Relaxed crystal structures

CsCdSb (P4/nmm), relaxed in r2SCAN:
{"group": "P4/nmm", "origin": 2, "cell": {"a": 4.97, "c": 9.024}, "sites": [["Cd", "2a", 0.75, 0.25, 0], ["Sb", "2c", 0.25, 0.25, 0.1843], ["Cs", "2c", 0.25, 0.25, 0.6538]]}

CsBaSb (P4/nmm), relaxed in r2SCAN:
{"group": "P4/nmm", "origin": 2, "cell": {"a": 5.984, "c": 8.939}, "sites": [["Ba", "2a", 0.75, 0.25, 0], ["Sb", "2c", 0.25, 0.25, 0.2008], ["Cs", "2c", 0.25, 0.25, 0.6261]]}

CsKSb (R-3m), relaxed in r2SCAN:
{"group": "R-3m", "cell": {"a": 6.39, "c": 23.624}, "sites": [["Cs", "6c", 0, 0, 0.1386], ["K", "6c", 0, 0, 0.2949], ["Sb", "6c", 0, 0, 0.4378]]}

K2Sb (R-3m), no spin, relaxed in r2SCAN:
{"group": "R-3m", "cell": {"a": 5.94, "c": 23.868}, "sites": [["K", "6c", 0, 0, 0.139], ["K", "6c", 0, 0, 0.2936], ["Sb", "6c", 0, 0, 0.4381]]}

CsSbTe (P21/m), relaxed in PBEsol:
{"group": "P2_1/m", "cell": {"a": 6.04, "b": 4.57, "c": 9.474, "beta": 82.33}, "sites": [["Cs", "2e", 0.5824, 0.25, 0.7055], ["Sb", "2e", 0.8575, 0.25, 0.0524], ["Te", "2e", 0.9204, 0.25, 0.3337]]}

RbSrSb (P4/nmm), relaxed in r2SCAN:
{"group": "P4/nmm", "origin": 2, "cell": {"a": 5.67, "c": 8.599}, "sites": [["Sr", "2a", 0.75, 0.25, 0], ["Sb", "2c", 0.25, 0.25, 0.2012], ["Rb", "2c", 0.25, 0.25, 0.6276]]}

CsBaSb (P-43m), relaxed in r2SCAN:
{"group": "P-43m", "cell": {"a": 8.466}, "sites": [["Cs", "4e", 0.3154, 0.3154, 0.3154], ["Ba", "1a", 0, 0, 0], ["Ba", "3d", 0.5, 0, 0], ["Sb", "4e", 0.7684, 0.7684, 0.7684]]}

RbBiSb (C2/m), relaxed in r2SCAN:
{"group": "C2/m", "cell": {"a": 16.027, "b": 4.352, "c": 7.535, "beta": 99.35}, "sites": [["Rb", "4i", 0.3477, 0, 0.3351], ["Bi", "4i", 0.0428, 0, 0.1957], ["Sb", "4i", 0.6615, 0, 0.1618]]}

RbSb2 (C2/m), relaxed in r2SCAN:
{"group": "C2/m", "cell": {"a": 14.751, "b": 4.281, "c": 7.412, "beta": 96.03}, "sites": [["Rb", "4i", 0.368, 0, 0.3708], ["Sb", "4i", 0.0541, 0, 0.1749], ["Sb", "4i", 0.6799, 0, 0.1275]]}

RbBiSb (C2/m), relaxed in r2SCAN:
{"group": "C2/m", "cell": {"a": 13.88, "b": 4.3, "c": 8.919, "beta": 101.9}, "sites": [["Rb", "4i", 0.1521, 0, 0.6699], ["Bi", "4i", 0.1031, 0, 0.0982], ["Sb", "4i", 0.5719, 0, 0.3058]]}

RbBaSb (P63/mmc), relaxed in r2SCAN:
{"group": "P6_3/mmc", "cell": {"a": 6.112, "c": 7.528}, "sites": [["Rb", "2a", 0, 0, 0], ["Ba", "2c", "1/3", "2/3", 0.25], ["Sb", "2d", "1/3", "2/3", 0.75]]}

CsBaSb (P63/mmc), relaxed in r2SCAN:
{"group": "P6_3/mmc", "cell": {"a": 6.22, "c": 7.613}, "sites": [["Cs", "2a", 0, 0, 0], ["Ba", "2c", "1/3", "2/3", 0.25], ["Sb", "2d", "1/3", "2/3", 0.75]]}

CsBaSb (Pnma), relaxed in r2SCAN:
{"group": "Pnma", "cell": {"a": 9.865, "b": 5.867, "c": 10.083}, "sites": [["Cs", "4c", 0.01, 0.25, 0.1727], ["Ba", "4c", 0.1513, 0.25, 0.5843], ["Sb", "4c", 0.2971, 0.25, 0.9]]}

CsBaSb (P-62m), relaxed in r2SCAN:
{"group": "P-62m", "cell": {"a": 9.219, "c": 5.838}, "sites": [["Cs", "3g", 0.5738, 0, 0.5], ["Ba", "3f", 0.268, 0, 0], ["Sb", "1b", 0, 0, 0.5], ["Sb", "2c", "1/3", "2/3", 0]]}

RbBaSb (Pnma), relaxed in r2SCAN:
{"group": "Pnma", "cell": {"a": 9.27, "b": 5.797, "c": 10.259}, "sites": [["Rb", "4c", 0.0114, 0.25, 0.1811], ["Ba", "4c", 0.1586, 0.25, 0.5854], ["Sb", "4c", 0.2815, 0.25, 0.9044]]}

RbBaSb (Pnma), relaxed in r2SCAN:
{"group": "Pnma", "cell": {"a": 8.936, "b": 5.308, "c": 11.073}, "sites": [["Ba", "4c", 0.0493, 0.25, 0.1676], ["Rb", "4c", 0.1295, 0.25, 0.5576], ["Sb", "4c", 0.2162, 0.25, 0.8722]]}

RbBaSb (F-43m), relaxed in r2SCAN:
{"group": "F-43m", "cell": {"a": 8.126}, "sites": [["Rb", "4a", 0, 0, 0], ["Ba", "4c", 0.25, 0.25, 0.25], ["Sb", "4b", 0.5, 0.5, 0.5]]}
